Relaxed point defects in Ag2Te3O8 (P21/c)

Each is one defect in a periodic cell, named by the atoms that it adds and removes. Nearby atoms may have rearranged, and its site needn't be the most stable one. Unless it was free, the lattice is the bulk crystal's, which may come from another functional.

One Te vacancy (Ag16O64Te23, charge -1, atomic moments summing to 0.9 μB), loosely relaxed in r2SCAN:
103
Lattice="6.7095 -7.4134 -0.0333 6.7095 7.4134 -0.0333 0.9295 0 15.4103" pbc="T T T"
O 9.255 -1.173 0.119
O 7.16 6.449 0.535
O 2.911 -0.999 0.599
Te 5.058 -0.893 0.736
Ag 4.22 2.929 0.941
O 8.397 -3.449 1.005
Ag 11.275 2.187 0.956
O 8.529 3.97 0.953
O 6.957 -0.9 1.239
Te 8.61 -1.742 1.848
O 4.779 -2.452 1.869
Te 8.235 5.538 1.91
O 10.873 -2.595 1.995
O 11.242 0.351 2.017
Ag 7.738 2.293 1.999
O 4.688 0.35 2.119
Ag 7.718 -5.019 2.219
O 6.713 4.51 2.882
O 5.094 -4.752 3.122
O 7.041 -6.721 3.285
O 7.112 -2.993 3.326
O 4.881 2.603 3.277
O 7.117 0.933 3.472
Te 5.296 -2.877 3.735
Te 11.93 0.759 3.717
Te 4.989 4.507 3.71
Te 5.323 0.807 3.908
O 3.49 -2.903 4.178
O 12.03 -1.077 4.345
O 5.596 -1.056 4.406
O 10.177 0.822 4.422
O 10.051 -3.02 4.537
O 3.549 0.627 4.484
O 5.934 4.035 5.424
Ag 2.75 -1.469 5.542
O 5.795 -3.323 5.617
Ag 9.344 -1.354 5.554
O 12.579 1.28 5.566
Te 2.185 1.83 5.634
Te 8.866 1.955 5.558
O 5.856 1.257 5.781
O 8.609 0.356 6.527
Ag 6.431 6.486 6.533
O 1.918 0.212 6.576
O 10.288 2.622 6.63
Ag 6.5 -0.97 6.665
O 3.588 2.489 6.723
Te 5.622 -4.704 6.897
Te 5.651 2.837 6.895
O 7.684 -4.774 7.042
O 7.674 2.742 7.076
O 6.72 4.925 8.234
O 6.679 -2.659 8.294
Te 8.715 -2.792 8.372
Te 8.73 4.729 8.441
O 10.798 -2.455 8.575
Ag 7.71 1.021 8.724
Ag 7.84 -6.415 8.812
O 4.084 -2.596 8.783
O 12.401 -0.139 8.841
O 5.645 -0.286 8.957
O 8.479 -1.284 9.607
O 8.562 -4.128 9.725
Te 12.175 -1.808 9.704
O 8.461 3.376 9.749
Te 5.503 -1.94 9.842
O 1.837 -1.223 9.77
Ag 11.616 1.526 9.914
Ag 5.036 1.466 9.953
O 8.991 1.075 10.803
O 10.838 -0.813 10.947
O 2.527 1.039 10.99
O 4.298 3.158 10.977
O 10.85 3.072 11.163
O 4.196 -1.022 11.268
Te 9.026 -0.77 11.428
Te 9.272 -4.501 11.584
Te 2.376 -0.799 11.633
Te 9.045 2.893 11.595
O 7.235 -0.68 11.923
O 7.413 -4.627 12.002
O 7.223 2.748 11.997
O 9.151 -2.602 12.105
O 7.292 6.851 12.056
O 8.97 4.75 12.227
Te 6.121 -5.647 13.249
Ag 6.583 -2.293 13.167
O 9.705 -0.29 13.18
Ag 6.578 5.126 13.167
O 9.57 2.448 13.426
O 3.135 2.54 13.37
O 2.968 -0.458 13.516
Te 5.923 1.736 13.453
O 5.916 -4.022 14.241
Ag 10.048 -2.947 14.338
Ag 3.827 -2.82 14.296
O 5.901 3.468 14.272
O 7.416 0.992 14.382
O 7.439 -6.252 14.461
Te 9.502 0.878 14.652
O 11.502 1.097 14.676
Te 2.505 0.459 15.128
O 4.933 1.201 15.086

One Te vacancy (Ag16O64Te23, charge -3, atomic moments summing to 0.9 μB), loosely relaxed in r2SCAN:
103
Lattice="6.7095 -7.4134 -0.0333 6.7095 7.4134 -0.0333 0.9295 0 15.4103" pbc="T T T"
O 8.618 -4.762 0.428
O 9.555 -1.082 0.518
Te 4.982 -0.907 0.587
O 7.066 -0.906 0.615
Te 11.539 -0.845 0.592
O 2.926 -1.147 0.652
Ag 4.266 2.859 1.01
O 7.006 6.403 0.968
Ag 10.583 2.826 1.072
O 8.497 4.022 1.264
O 5.101 -2.371 1.862
O 4.864 0.443 1.937
O 4.713 5.046 1.94
O 11.397 0.42 2.008
Te 8.352 5.73 2.075
Ag 7.887 2.317 2.317
Ag 7.843 -4.622 2.41
O 5.287 -4.696 3.161
O 5.351 2.715 3.195
O 7.082 -6.669 3.506
O 7.157 0.697 3.483
O 6.984 4.779 3.492
O 7.164 -2.856 3.656
Te 5.317 -2.838 3.786
Te 5.331 0.864 3.82
Te 11.989 0.858 3.823
Te 5.149 4.61 3.805
O 3.471 -2.928 4.02
O 10.099 -3.082 4.198
O 3.497 0.948 4.175
O 10.16 1.089 4.179
O 5.313 -0.982 4.45
O 11.833 -0.966 4.491
Ag 8.609 -1.356 4.581
Ag 2.653 -1.42 5.303
Te 2.129 1.933 5.537
Te 8.838 1.871 5.598
O 5.544 -3.229 5.744
O 5.769 1.301 5.707
O 12.425 1.303 5.717
O 5.76 4.151 5.692
O 8.706 0.165 6.331
O 1.927 0.261 6.401
Ag 6.521 -0.876 6.647
Ag 6.522 6.452 6.605
O 3.507 2.549 6.681
O 10.2 2.542 6.748
O 7.611 -4.746 6.969
Te 5.562 -4.634 6.993
Te 5.572 2.775 6.977
O 7.584 2.538 7.14
O 6.729 -2.578 8.258
O 6.705 4.771 8.308
Te 8.746 -2.685 8.377
Te 8.749 4.596 8.421
O 4.119 -2.562 8.65
Ag 7.819 -6.475 8.666
O 10.816 -2.548 8.675
Ag 7.862 0.949 8.839
O 12.399 -0.265 8.942
O 5.692 -0.242 8.925
O 8.53 -4.115 9.604
O 1.858 -1.301 9.655
O 8.578 -1.257 9.688
O 8.589 3.252 9.736
Te 5.483 -1.908 9.795
Te 12.211 -1.931 9.798
Ag 4.977 1.458 9.967
Ag 11.811 1.462 10.01
O 2.43 1.007 10.794
O 9.253 0.988 10.952
O 4.168 3.105 11.041
O 11 3.145 11.002
O 4.183 -0.963 11.078
O 10.901 -1.049 11.242
Te 9.091 -4.559 11.475
Te 2.353 -0.815 11.534
Te 9.071 -0.847 11.6
Te 9.267 2.859 11.655
O 7.288 -4.748 11.874
O 7.252 -0.618 11.945
O 7.24 6.765 11.863
O 7.401 2.7 11.976
O 8.955 -2.724 12.132
O 9.063 4.754 12.135
Ag 6.443 -2.278 13.071
Ag 6.532 5.176 13.115
O 2.942 -0.367 13.295
Te 6.04 1.8 13.278
O 3.006 2.394 13.3
Te 12.611 1.785 13.432
O 9.84 2.441 13.371
O 9.544 -0.617 13.516
O 5.807 3.468 14.133
O 5.817 -3.932 14.263
O 7.475 -6.232 14.388
Ag 3.485 -2.827 14.414
O 7.336 1.115 14.458
Ag 10.07 -2.931 14.569
Te 2.75 1.072 14.723
O 4.787 1.051 14.775
O 11.718 0.999 14.98
Te 9.19 0.313 15.186

One Te vacancy (Ag16O64Te23, charge -5, atomic moments summing to 0.9 μB), loosely relaxed in r2SCAN:
103
Lattice="6.7095 -7.4134 -0.0333 6.7095 7.4134 -0.0333 0.9295 0 15.4103" pbc="T T T"
O 8.521 -4.654 0.39
O 2.963 -1.219 0.644
Te 4.975 -0.866 0.585
Te 11.502 -0.824 0.599
O 9.55 -1.006 0.73
O 7.043 -0.832 0.749
O 7.006 6.316 0.956
Ag 10.64 2.85 1.07
Ag 4.125 2.918 1.064
O 8.514 3.971 1.272
O 5.083 -2.369 1.864
O 4.809 0.437 1.985
O 11.528 0.47 1.992
O 4.734 5.05 1.959
Te 8.371 5.692 2.049
Ag 7.913 2.27 2.333
Ag 8.086 -4.632 2.539
O 5.418 -4.699 3.166
O 5.389 2.709 3.204
O 7.154 0.665 3.508
O 7.004 4.791 3.52
O 7.147 -6.722 3.573
O 7.203 -2.766 3.591
Te 5.365 -2.834 3.759
Te 5.33 0.86 3.838
Te 12.049 0.866 3.831
Te 5.165 4.605 3.808
O 3.527 -3 4.04
O 10.205 1.134 4.12
O 10.11 -3.108 4.186
O 3.491 0.989 4.186
O 5.265 -0.983 4.467
O 11.802 -0.965 4.479
Ag 8.638 -1.348 4.581
Ag 2.674 -1.476 5.296
Te 8.879 1.888 5.549
Te 2.15 1.901 5.566
O 5.673 -3.251 5.702
O 5.76 1.299 5.72
O 12.413 1.298 5.734
O 5.748 4.148 5.689
O 8.771 0.181 6.288
O 1.959 0.216 6.393
Ag 6.577 -0.867 6.642
Ag 6.476 6.492 6.636
O 3.517 2.533 6.71
O 10.214 2.591 6.692
O 7.611 -4.825 7.018
Te 5.598 -4.6 7.011
Te 5.611 2.793 7.001
O 7.604 2.517 7.092
O 6.713 -2.624 8.186
O 6.703 4.766 8.2
Te 8.762 -2.702 8.375
Te 8.704 4.625 8.351
O 4.121 -2.541 8.57
Ag 7.774 -6.494 8.699
O 10.806 -2.579 8.706
Ag 7.906 0.941 8.81
O 5.71 -0.246 8.889
O 12.365 -0.285 8.95
O 8.485 -4.089 9.646
O 1.85 -1.279 9.588
O 8.547 -1.254 9.614
Te 5.467 -1.922 9.749
O 8.541 3.293 9.674
Te 12.173 -1.923 9.876
Ag 4.994 1.432 9.988
Ag 11.783 1.469 9.992
O 2.41 1.001 10.759
O 9.28 1.057 10.855
O 10.987 3.205 10.928
O 4.162 -0.972 10.996
O 4.146 3.07 11.045
O 10.997 -1.097 11.234
Te 9.069 -4.591 11.507
Te 2.337 -0.818 11.508
Te 9.006 -0.842 11.64
Te 9.251 2.865 11.588
O 7.197 6.739 11.771
O 7.256 -4.814 11.882
O 7.118 -0.641 11.942
O 7.396 2.667 11.968
O 9.015 4.743 12.052
O 8.933 -2.789 12.183
Ag 6.349 -2.27 13.078
Ag 6.519 5.189 13.096
O 2.878 -0.413 13.248
O 3.014 2.312 13.301
O 9.863 2.474 13.305
Te 6.035 1.813 13.36
Te 12.554 1.788 13.42
O 9.499 -0.662 13.694
O 5.836 3.504 14.179
O 5.771 -3.932 14.264
O 7.393 -6.214 14.387
Ag 3.433 -2.798 14.353
Ag 10.072 -2.857 14.507
O 7.385 1.152 14.487
Te 2.681 1.109 14.814
O 4.84 1.092 14.874
O 11.657 0.991 14.988
Te 9.192 0.346 15.295

One Te vacancy (Ag16O64Te23, charge -7, atomic moments summing to 0.9 μB), loosely relaxed in r2SCAN:
103
Lattice="6.7095 -7.4134 -0.0333 6.7095 7.4134 -0.0333 0.9295 0 15.4103" pbc="T T T"
Te 8.285 0.299 0.088
O 8.442 -4.796 0.533
O 2.959 -1.293 0.509
Te 5.007 -0.911 0.565
Te 11.479 -0.767 0.672
O 6.99 6.214 0.822
O 7.033 -0.869 0.965
Ag 4.153 2.91 1.004
Ag 10.74 2.867 1.116
O 8.521 3.928 1.235
O 9.588 -0.657 1.295
O 4.982 -2.383 1.894
O 4.754 0.419 1.889
O 4.761 5.101 1.938
Te 8.384 5.674 1.938
O 11.903 0.545 1.956
Ag 7.99 2.295 2.419
Ag 8.496 -4.41 2.743
O 5.39 2.806 3.116
O 5.515 -4.688 3.208
O 7.212 -2.667 3.543
O 7.052 4.855 3.488
O 7.281 0.67 3.573
O 7.261 -6.692 3.735
Ag 8.874 -1.051 3.732
Te 5.394 -2.833 3.792
Te 5.352 0.855 3.841
Te 5.208 4.618 3.782
Te 12.147 0.896 3.868
O 3.557 -3.063 4.093
O 10.116 -2.995 4.134
O 10.28 1.1 4.052
O 3.392 1.058 4.197
O 5.253 -1.029 4.526
O 11.867 -0.953 4.46
Ag 2.688 -1.483 5.284
Te 2.159 1.88 5.574
Te 8.908 1.884 5.571
O 5.748 4.113 5.634
O 5.81 -3.294 5.702
O 5.75 1.273 5.824
O 12.394 1.29 5.8
O 8.822 0.198 6.325
O 2.015 0.207 6.431
Ag 6.756 -0.885 6.566
Ag 6.459 6.536 6.63
O 3.53 2.583 6.717
O 10.243 2.626 6.691
O 7.645 2.579 7.044
Te 5.604 2.799 7.002
O 7.598 -4.872 7.129
Te 5.628 -4.583 7.062
O 6.738 4.819 8.081
O 6.757 -2.56 8.187
Te 8.68 4.674 8.267
Te 8.812 -2.711 8.428
O 4.139 -2.474 8.505
Ag 7.758 -6.506 8.727
O 10.823 -2.626 8.745
Ag 7.803 0.948 8.737
O 12.375 -0.305 8.942
O 5.69 -0.191 8.875
O 1.859 -1.239 9.543
O 8.45 3.402 9.637
O 8.482 -4.105 9.668
Te 5.471 -1.884 9.71
O 8.587 -1.265 9.674
Te 12.177 -1.908 9.936
Ag 11.749 1.453 9.934
Ag 4.951 1.45 10.026
O 9.187 1.109 10.594
O 2.356 1.002 10.802
O 10.947 3.211 10.811
O 4.141 -0.952 10.985
O 4.093 3.041 11.148
O 11.019 -1.088 11.173
Te 2.316 -0.839 11.473
Te 9.214 2.831 11.454
Te 8.995 -4.578 11.555
Te 8.898 -0.784 11.643
O 6.971 -0.685 11.735
O 7.17 6.659 11.745
O 7.172 -4.854 11.881
O 7.376 2.635 11.925
O 9.039 4.713 12.026
O 8.82 -2.771 12.135
Ag 6.269 -2.302 12.964
Ag 6.581 5.108 13.126
O 2.824 -0.414 13.221
O 9.846 2.355 13.15
Te 6.018 1.761 13.335
O 9.547 -5.049 13.359
Te 12.464 1.745 13.426
O 5.728 -3.947 14.22
O 9.612 -0.936 14.167
O 5.981 3.413 14.246
Ag 10.09 4.498 14.251
O 7.277 -6.302 14.407
O 7.288 0.877 14.391
Te 2.644 1.039 14.805
O 4.727 1.086 14.791
Ag 9.471 -2.916 14.944
O 11.53 1.062 15.05

One O vacancy (Ag16O63Te24, charge +2), loosely relaxed in r2SCAN:
103
Lattice="6.7095 -7.4134 -0.0333 6.7095 7.4134 -0.0333 0.9295 0 15.4103" pbc="T T T"
Te 12.008 -0.803 0.54
O 2.96 -1.049 0.581
Te 4.963 -0.864 0.633
O 7.134 -1.055 0.924
O 7.166 6.358 0.883
Ag 4.165 2.87 0.995
Ag 10.687 2.718 1.057
O 8.739 -3.262 1.213
O 8.639 3.995 1.218
O 4.857 -2.344 1.908
O 4.8 0.507 1.933
O 11.587 0.493 1.863
O 4.874 5.121 1.88
Ag 8.044 -5.077 2.205
Te 1.784 -1.817 2.189
Te 8.338 -1.717 2.215
Ag 7.94 2.256 2.242
O 5.432 -4.622 3.133
O 5.381 2.755 3.151
O 7.185 -6.694 3.359
O 7.168 -2.678 3.408
O 7.136 0.63 3.375
O 7.129 4.734 3.403
Te 5.263 4.627 3.739
Te 5.246 -2.807 3.772
Te 5.339 0.887 3.806
Te 12.096 0.898 3.766
O 3.422 -2.979 4.107
O 10.144 -2.929 4.058
O 10.267 1.056 4.087
O 3.516 1 4.179
O 5.283 -0.988 4.432
O 12.018 -0.95 4.396
Ag 2.697 -1.446 5.438
Ag 9.476 -1.4 5.4
Te 8.884 1.943 5.53
O 5.838 -3.229 5.59
O 5.867 1.331 5.646
Te 2.157 1.905 5.596
O 5.77 4.201 5.611
O 5.862 -6.072 5.655
O 8.767 0.298 6.436
O 2 0.256 6.484
Ag 6.614 -0.888 6.617
O 3.57 2.616 6.633
O 10.286 2.687 6.555
Ag 6.532 6.504 6.642
Te 5.63 -4.595 6.931
Te 5.621 2.812 6.917
O 7.676 2.671 7.014
O 7.663 -4.783 7.071
O 6.648 -2.628 8.23
O 6.644 4.762 8.291
Te 8.694 -2.811 8.434
Te 8.706 4.639 8.389
O 10.751 -2.662 8.728
O 4.041 -2.596 8.706
Ag 7.756 0.929 8.725
Ag 7.718 -6.493 8.756
O 12.286 -0.288 8.892
O 5.624 -0.25 8.902
O 8.467 -1.332 9.683
O 8.543 3.212 9.653
O 8.457 6.079 9.688
O 8.424 -4.163 9.765
Te 5.452 -1.91 9.776
Te 12.147 -1.942 9.78
Ag 4.866 1.451 9.926
Ag 11.636 1.411 9.957
O 2.392 0.963 10.912
O 9.03 0.962 10.946
O 10.78 -1.053 11.206
O 4.129 -1.014 11.16
O 4.126 3.009 11.221
O 10.887 2.999 11.15
Te 9.078 2.836 11.517
Te 9.034 -4.625 11.604
Te 2.31 -0.877 11.555
Te 8.952 -0.909 11.555
O 7.227 2.757 11.891
O 7.145 -0.746 11.961
O 7.24 6.779 12.001
O 7.227 -4.86 12.053
O 8.912 -2.779 12.245
O 8.988 4.678 12.159
Ag 6.419 -2.428 13.123
Te 5.891 1.839 13.15
Ag 6.421 5.161 13.086
O 2.92 -0.523 13.439
Te 12.577 1.611 13.356
O 9.566 2.406 13.399
O 9.52 -5.112 13.469
O 9.457 -0.509 13.46
O 5.658 3.467 14.076
O 5.76 -4.141 14.26
Ag 3.713 -2.793 14.287
O 7.269 1.168 14.289
Ag 10.177 -2.766 14.368
O 7.122 -6.614 14.639
Te 9.248 0.979 14.654
Te 2.86 0.824 14.771
O 11.263 0.932 14.844
O 4.789 1.058 14.805

One O vacancy (Ag16O63Te24, charge -2), loosely relaxed in r2SCAN:
103
Lattice="6.7095 -7.4134 -0.0333 6.7095 7.4134 -0.0333 0.9295 0 15.4103" pbc="T T T"
O 9.541 -1.003 0.434
O 2.851 -1.028 0.475
Te 11.658 -0.963 0.628
Te 4.844 -0.925 0.581
O 6.974 -1.159 0.862
Ag 10.741 2.803 1.006
O 6.947 6.267 1.012
O 8.589 -3.456 1.129
Ag 4.113 2.757 1.096
O 8.564 3.944 1.248
O 4.796 0.488 1.838
O 4.637 4.961 1.804
O 4.673 -2.371 1.906
Te 8.37 -1.769 1.98
O 11.408 0.395 1.959
Ag 7.868 -5.124 2.238
Te 8.298 5.563 2.207
Ag 7.994 2.203 2.351
O 5.26 -4.718 3.159
O 7.036 -2.765 3.308
O 7.086 -6.738 3.413
O 7.321 0.499 3.426
O 7.161 4.666 3.454
Te 5.227 -2.835 3.751
Te 11.991 0.817 3.801
Te 5.462 0.895 3.781
Te 5.067 4.446 3.866
O 3.429 -3.005 4.193
O 10.184 0.969 4.236
O 9.92 -2.948 4.297
O 3.4 0.91 4.293
O 11.937 -1.055 4.405
O 5.257 -0.97 4.395
Ag 2.692 -1.433 5.435
Ag 9.238 -1.369 5.449
Te 2.226 1.847 5.502
O 5.828 -3.249 5.609
Te 8.853 1.961 5.627
O 12.534 1.297 5.665
O 5.695 4.163 5.821
O 5.902 1.232 5.861
O 1.929 0.248 6.493
Ag 6.547 6.414 6.532
Ag 6.473 -0.927 6.619
O 8.748 0.339 6.574
O 10.281 2.696 6.614
O 3.572 2.516 6.706
Te 5.664 -4.619 6.937
Te 5.58 2.719 7.042
O 7.649 -4.737 7.128
O 7.712 2.742 7.137
Te 8.719 -2.825 8.345
O 6.716 -2.579 8.267
O 6.734 4.816 8.325
Te 8.724 4.624 8.353
Ag 7.787 -6.491 8.706
O 4.12 -2.585 8.716
O 10.826 -2.623 8.682
Ag 7.794 0.941 8.755
O 12.352 -0.249 8.882
O 5.659 -0.237 8.964
O 8.556 -1.324 9.633
O 8.545 -4.159 9.697
O 1.87 -1.285 9.674
O 8.59 3.269 9.686
Te 5.495 -1.91 9.81
Te 12.196 -1.906 9.764
Ag 11.703 1.472 9.935
Ag 4.992 1.479 10.018
O 2.466 1.005 10.913
O 9.15 1.005 10.862
O 10.861 -1.002 11.137
O 10.93 3.059 11.15
O 4.172 -1.011 11.192
O 4.2 3.093 11.186
Te 9.031 -0.851 11.481
Te 2.335 -0.848 11.523
Te 9.126 2.856 11.546
Te 9.112 -4.558 11.557
O 7.281 -4.724 11.898
O 7.231 -0.627 11.88
O 7.285 2.71 11.876
O 7.243 6.782 11.896
O 8.978 -2.7 12.17
O 9 4.71 12.157
Ag 6.441 -2.223 13.082
Ag 6.456 5.183 13.083
Te 5.968 1.803 13.245
Te 5.96 -5.621 13.279
O 9.599 -0.432 13.332
O 9.592 -5.026 13.404
O 2.876 -0.456 13.383
O 9.571 2.403 13.398
O 5.787 -3.951 14.128
O 5.805 3.459 14.133
Ag 10.344 -2.792 14.288
O 7.32 1.089 14.341
O 7.33 -6.303 14.384
Ag 3.577 -2.821 14.386
Te 2.746 0.878 14.732
Te 9.437 0.886 14.691
O 4.736 1.099 14.759
O 11.419 1.144 14.757

One O vacancy (Ag16O63Te24, charge -4), loosely relaxed in r2SCAN:
103
Lattice="6.7095 -7.4134 -0.0333 6.7095 7.4134 -0.0333 0.9295 0 15.4103" pbc="T T T"
O 2.836 -1.085 0.523
O 9.58 -1.116 0.454
Te 11.613 -0.981 0.613
Te 4.793 -0.889 0.575
O 6.974 -1.195 0.846
Ag 10.677 2.782 1.02
O 8.569 -3.513 1.143
Ag 4.181 2.8 1.051
O 6.938 6.236 1.072
O 8.521 3.907 1.321
O 4.674 -2.381 1.905
O 4.803 0.456 1.903
O 4.66 4.947 1.853
Te 8.359 -1.813 1.956
O 11.385 0.358 1.978
Ag 7.85 -5.176 2.25
Te 8.266 5.539 2.262
Ag 7.965 2.156 2.367
O 5.25 -4.747 3.161
O 7.024 -2.783 3.32
O 7.06 -6.775 3.445
O 7.304 0.472 3.474
O 7.132 4.658 3.539
Te 5.215 -2.854 3.737
Te 11.961 0.794 3.81
Te 5.448 0.886 3.817
Te 5.026 4.415 3.877
O 3.426 -3.045 4.195
O 10.153 0.951 4.223
O 9.88 -2.956 4.295
O 3.373 0.889 4.302
O 11.889 -1.079 4.416
O 5.233 -0.989 4.409
Ag 2.666 -1.461 5.414
Ag 9.201 -1.357 5.432
Te 2.203 1.818 5.523
O 5.825 -3.279 5.595
Te 8.822 1.98 5.579
O 12.464 1.282 5.678
O 5.858 1.215 5.885
O 5.596 4.169 5.851
O 1.884 0.209 6.484
O 8.713 0.364 6.542
Ag 6.508 -0.955 6.599
O 10.232 2.715 6.585
Ag 6.426 6.442 6.583
O 3.532 2.473 6.741
Te 5.637 -4.609 6.957
O 7.66 2.776 7.038
O 7.591 -4.81 7.137
Te 5.585 2.715 7.061
O 6.713 -2.633 8.215
Te 8.731 -2.892 8.35
Te 8.747 4.736 8.293
O 6.738 4.821 8.296
O 4.132 -2.429 8.607
Ag 7.792 -6.512 8.73
O 10.843 -2.698 8.693
Ag 7.856 1.008 8.745
O 12.301 -0.293 8.893
O 5.763 -0.197 8.914
O 8.741 3.315 9.512
O 8.546 -1.452 9.616
O 8.534 -4.21 9.703
O 1.852 -1.245 9.675
Te 12.201 -1.953 9.785
Te 5.51 -1.861 9.768
Ag 11.846 1.476 9.949
Ag 5.071 1.525 10.016
O 9.214 0.837 10.621
O 2.462 1.04 10.914
O 4.211 -0.876 11.079
O 11.159 3.138 11.071
O 10.89 -1.158 11.17
O 4.172 3.091 11.225
Te 9.047 -0.852 11.435
Te 2.38 -0.794 11.536
Te 9.312 2.911 11.461
Te 9.088 -4.547 11.595
O 6.942 2.85 11.777
O 7.273 -4.73 11.942
O 7.237 -0.673 11.851
O 7.283 6.823 11.912
O 8.964 -2.691 12.206
O 9.135 4.829 12.151
Ag 6.456 -2.267 13.081
Te 5.977 1.921 13.089
Ag 6.53 5.182 13.068
O 9.639 -0.287 13.247
Te 5.93 -5.653 13.38
O 2.992 -0.358 13.365
O 9.587 -4.99 13.461
O 9.695 2.549 13.649
O 5.769 3.496 14.143
O 5.834 -3.968 14.22
Ag 10.351 -2.758 14.239
O 7.374 1.178 14.219
O 7.335 -6.353 14.408
Ag 3.573 -2.771 14.426
Te 9.359 0.991 14.661
Te 2.784 0.91 14.773
O 11.473 1.047 14.848
O 4.712 1.11 14.945

One O vacancy (Ag16O63Te24, charge -1, atomic moments summing to 0.9 μB), loosely relaxed in r2SCAN:
103
Lattice="6.7095 -7.4134 -0.0333 6.7095 7.4134 -0.0333 0.9295 0 15.4103" pbc="T T T"
O 9.553 -1.039 0.484
O 2.844 -1.037 0.557
Te 11.648 -0.978 0.62
Te 4.867 -0.887 0.628
O 6.963 -1.119 0.919
Ag 10.767 2.798 1.001
O 6.957 6.269 0.987
O 8.574 -3.452 1.144
Ag 4.103 2.78 1.075
O 8.581 3.949 1.197
O 4.69 4.935 1.83
O 4.687 -2.358 1.93
O 11.426 0.383 1.95
O 4.795 0.54 1.884
Te 8.364 -1.781 2.006
Te 8.334 5.574 2.129
Ag 7.851 -5.13 2.224
Ag 7.97 2.231 2.302
O 5.225 -4.726 3.183
O 7.04 -2.792 3.338
O 7.093 -6.738 3.409
O 7.114 4.608 3.391
O 7.249 0.624 3.475
Te 5.224 -2.838 3.769
Te 11.997 0.799 3.797
Te 5.375 0.917 3.848
Te 5.158 4.419 3.827
O 3.424 -2.984 4.209
O 9.993 -2.976 4.208
O 10.184 0.904 4.238
O 3.435 0.853 4.332
O 11.97 -1.086 4.367
O 5.3 -0.968 4.403
Ag 2.684 -1.378 5.394
Ag 9.277 -1.407 5.387
O 5.804 -3.259 5.628
Te 2.188 1.894 5.558
Te 8.856 1.924 5.6
O 12.525 1.276 5.66
O 5.861 1.232 5.85
O 5.743 4.16 5.789
O 1.918 0.266 6.49
O 8.719 0.291 6.521
Ag 6.47 -0.913 6.634
O 10.284 2.639 6.62
Ag 6.525 6.422 6.562
O 3.568 2.567 6.689
Te 5.631 -4.638 6.938
Te 5.607 2.744 7.047
O 7.661 -4.753 7.075
O 7.694 2.688 7.116
O 6.718 -2.591 8.265
O 6.731 4.8 8.328
Te 8.732 -2.788 8.36
Te 8.733 4.635 8.369
Ag 7.795 -6.484 8.707
O 4.114 -2.599 8.709
O 10.822 -2.603 8.678
Ag 7.797 0.938 8.755
O 12.366 -0.25 8.888
O 5.655 -0.245 8.954
O 8.548 -1.305 9.639
O 8.549 -4.153 9.677
O 1.864 -1.282 9.673
O 8.582 3.267 9.685
Te 5.494 -1.917 9.803
Te 12.199 -1.905 9.771
Ag 11.701 1.464 9.949
Ag 4.989 1.466 10.02
O 2.46 1.007 10.908
O 9.148 1.008 10.87
O 10.86 -0.999 11.142
O 4.169 -1.013 11.19
O 4.197 3.09 11.179
O 10.925 3.062 11.151
Te 9.107 -4.552 11.542
Te 2.335 -0.845 11.53
Te 9.031 -0.844 11.495
Te 9.12 2.86 11.547
O 7.277 -4.719 11.887
O 7.23 -0.627 11.894
O 7.282 2.706 11.889
O 7.243 6.781 11.899
O 8.979 -2.698 12.168
O 8.998 4.712 12.165
Ag 6.45 -2.232 13.085
Ag 6.461 5.174 13.083
Te 5.951 -5.617 13.272
O 9.596 -0.437 13.349
Te 5.96 1.798 13.262
O 9.591 -5.006 13.399
O 2.877 -0.45 13.395
O 9.579 2.414 13.404
O 5.791 -3.953 14.138
O 5.797 3.458 14.142
Ag 10.348 -2.783 14.282
O 7.33 -6.304 14.372
Ag 3.619 -2.783 14.356
O 7.316 1.09 14.365
Te 2.713 0.916 14.711
Te 9.43 0.908 14.682
O 4.72 1.095 14.775
O 11.421 1.133 14.752
